Relaxed structures from a DFT study of the etch step (*Ge)SiF3 → *GeF + SiF2(g) (SiF2 leaving; once the site has reacted with 2 F2; Ge in place of three of the site's Si neighbours) on Si(100)-(2×1), with one F on each dimer atom

They can include metastable forms and reference structures, such as a clean host or a free molecule. Learned potentials proposed many of the starting structures, and made any amorphous part.

A slab (F10Ge3H16Si52), relaxed in r2SCAN+rVV10 with the first 32 atoms held:
81
Lattice="10.8715 0 0 0 10.8715 0 0 0 25" pbc="T T F"
H 0.81 0.81 6
H 6.24 0.8 6
H 1.91 1.91 6
H 7.35 1.91 6
H 3.52 3.52 6
H 8.96 3.52 6
H 4.63 4.63 6
H 10.07 4.63 6
H 0.8 6.24 6
H 6.24 6.24 6
H 1.91 7.35 6
H 7.35 7.35 6
H 3.52 8.96 6
H 8.96 8.96 6
H 4.63 10.07 6
H 10.07 10.07 6
Si 0 0 6.93
Si 5.44 0 6.93
Si 2.72 2.72 6.93
Si 8.15 2.72 6.93
Si 0 5.44 6.93
Si 5.44 5.44 6.93
Si 2.72 8.15 6.93
Si 8.15 8.15 6.93
Si 4.08 1.36 8.29
Si 9.51 1.36 8.29
Si 1.36 4.08 8.29
Si 6.79 4.08 8.29
Si 4.08 6.79 8.29
Si 9.51 6.79 8.29
Si 1.36 9.51 8.29
Si 6.79 9.51 8.29
Si 0.003 2.721 9.641
Si 8.175 5.411 9.607
Si 0.012 8.137 9.646
Si 5.41 8.172 9.639
Si 8.128 0.021 9.655
Si 5.45 2.695 9.657
Si 2.703 5.451 9.651
Si 2.728 10.87 9.679
Si 6.854 6.829 10.882
Si 9.528 9.533 10.944
Si 1.395 1.427 11.015
Si 9.474 4.035 11
Si 4.095 4.094 10.952
Si 6.769 1.342 11.094
Si 1.333 6.768 11.062
Si 4.055 9.472 11.083
Si 5.547 5.438 12.177
Si 0.024 0.012 12.28
Si 8.146 8.186 12.267
Si 2.747 2.841 12.389
Si 10.752 5.431 12.368
Si 8.176 2.694 12.452
Si 2.672 8.109 12.484
Si 5.39 10.84 12.478
Si 9.519 1.232 13.745
Si 3.944 1.359 13.746
Si 6.837 4.194 13.685
Ge 4.273 6.74 13.689
Si 9.444 6.857 13.698
Si 1.29 9.542 13.748
Ge 1.129 4.013 13.815
Si 6.824 9.447 13.755
F 3.751 5.243 14.514
Si 10.361 8.619 14.926
Si 2.17 0.449 15
Si 0.39 2.089 15.04
Ge 5.48 2.711 14.963
Si 7.712 5.946 14.98
Si 6.01 7.654 15.037
Si 8.638 10.309 14.967
F 1.37 5.226 15.076
F 6.686 1.535 15.496
F 8.154 5.49 16.444
F 10.743 8.218 16.425
F 2.61 0.045 16.481
F 10.863 2.464 16.536
F 4.894 3.327 16.461
F 5.6 8.061 16.522
F 8.375 10.594 16.513

A slab (F10Ge3H16Si52), relaxed in r2SCAN+rVV10 with the first 32 atoms held:
81
Lattice="10.8715 0 0 0 10.8715 0 0 0 25" pbc="T T F"
H 0.81 0.81 6
H 6.24 0.8 6
H 1.91 1.91 6
H 7.35 1.91 6
H 3.52 3.52 6
H 8.96 3.52 6
H 4.63 4.63 6
H 10.07 4.63 6
H 0.8 6.24 6
H 6.24 6.24 6
H 1.91 7.35 6
H 7.35 7.35 6
H 3.52 8.96 6
H 8.96 8.96 6
H 4.63 10.07 6
H 10.07 10.07 6
Si 0 0 6.93
Si 5.44 0 6.93
Si 2.72 2.72 6.93
Si 8.15 2.72 6.93
Si 0 5.44 6.93
Si 5.44 5.44 6.93
Si 2.72 8.15 6.93
Si 8.15 8.15 6.93
Si 4.08 1.36 8.29
Si 9.51 1.36 8.29
Si 1.36 4.08 8.29
Si 6.79 4.08 8.29
Si 4.08 6.79 8.29
Si 9.51 6.79 8.29
Si 1.36 9.51 8.29
Si 6.79 9.51 8.29
Si 10.852 2.741 9.635
Si 0.014 8.138 9.646
Si 5.431 8.149 9.644
Si 2.742 10.848 9.604
Si 8.129 0.022 9.655
Si 5.459 2.704 9.657
Si 8.153 5.424 9.681
Si 2.703 5.451 9.65
Si 1.325 1.3 10.879
Si 9.491 9.496 10.944
Si 4.058 4.058 10.952
Si 6.727 6.759 11.018
Si 4.116 9.55 11
Si 6.811 1.385 11.094
Si 9.552 4.096 11.082
Si 1.385 6.82 11.062
Si 2.714 2.605 12.176
Si 10.839 0.008 12.264
Si 8.142 8.13 12.281
Si 5.311 5.406 12.389
Si 2.721 8.272 12.37
Si 8.186 2.763 12.479
Si 0.044 5.481 12.481
Si 5.458 10.85 12.451
Si 3.959 1.316 13.684
Ge 1.412 3.881 13.686
Si 6.794 4.209 13.747
Si 9.484 6.863 13.748
Si 6.923 9.508 13.744
Si 1.296 9.582 13.698
Si 9.581 1.33 13.754
Ge 4.142 7.025 13.816
F 2.91 4.411 14.505
Si 10.405 8.664 14.925
Si 2.208 0.441 14.979
Si 0.501 2.144 15.037
Ge 5.442 2.673 14.963
Si 7.705 5.984 14.999
Si 6.067 7.766 15.038
Si 8.717 10.39 14.965
F 2.939 6.79 15.087
F 6.617 1.466 15.494
F 2.664 0 16.443
F 10.806 8.285 16.425
F 0.092 2.554 16.522
F 4.821 3.257 16.459
F 8.109 5.543 16.48
F 5.69 8.164 16.535
F 8.433 10.653 16.511

A slab (F10Ge3H16Si52), relaxed in r2SCAN+rVV10 with the first 32 atoms held:
81
Lattice="10.8715 0 0 0 10.8715 0 0 0 25" pbc="T T F"
H 0.81 0.81 6
H 6.24 0.8 6
H 1.91 1.91 6
H 7.35 1.91 6
H 3.52 3.52 6
H 8.96 3.52 6
H 4.63 4.63 6
H 10.07 4.63 6
H 0.8 6.24 6
H 6.24 6.24 6
H 1.91 7.35 6
H 7.35 7.35 6
H 3.52 8.96 6
H 8.96 8.96 6
H 4.63 10.07 6
H 10.07 10.07 6
Si 0 0 6.93
Si 5.44 0 6.93
Si 2.72 2.72 6.93
Si 8.15 2.72 6.93
Si 0 5.44 6.93
Si 5.44 5.44 6.93
Si 2.72 8.15 6.93
Si 8.15 8.15 6.93
Si 4.08 1.36 8.29
Si 9.51 1.36 8.29
Si 1.36 4.08 8.29
Si 6.79 4.08 8.29
Si 4.08 6.79 8.29
Si 9.51 6.79 8.29
Si 1.36 9.51 8.29
Si 6.79 9.51 8.29
Si 10.851 2.742 9.635
Si 0.014 8.138 9.646
Si 5.431 8.149 9.645
Si 2.742 10.848 9.605
Si 8.129 0.022 9.655
Si 5.459 2.705 9.657
Si 8.152 5.425 9.681
Si 2.704 5.451 9.65
Si 1.325 1.3 10.879
Si 9.49 9.496 10.944
Si 4.059 4.058 10.953
Si 6.726 6.759 11.019
Si 4.115 9.549 11.002
Si 6.811 1.385 11.094
Si 9.551 4.096 11.081
Si 1.385 6.82 11.062
Si 2.714 2.605 12.176
Si 10.839 0.008 12.265
Si 8.141 8.131 12.283
Si 5.311 5.406 12.39
Si 2.72 8.27 12.372
Si 8.186 2.763 12.479
Si 0.041 5.481 12.479
Si 5.458 10.85 12.451
Si 3.959 1.317 13.684
Ge 1.409 3.882 13.683
Si 6.795 4.21 13.747
Si 9.483 6.863 13.749
Si 6.923 9.511 13.745
Si 1.296 9.582 13.699
Si 9.582 1.331 13.755
Ge 4.143 7.025 13.818
F 2.904 4.426 14.496
Si 10.405 8.665 14.927
Si 2.208 0.442 14.98
Si 0.502 2.147 15.038
Ge 5.441 2.675 14.964
Si 7.705 5.985 15
Si 6.068 7.768 15.038
Si 8.718 10.391 14.966
F 2.951 6.797 15.101
F 6.613 1.471 15.504
F 2.663 0.001 16.444
F 10.805 8.284 16.426
F 0.094 2.557 16.522
F 4.814 3.267 16.455
F 8.108 5.544 16.481
F 5.691 8.164 16.535
F 8.432 10.653 16.513
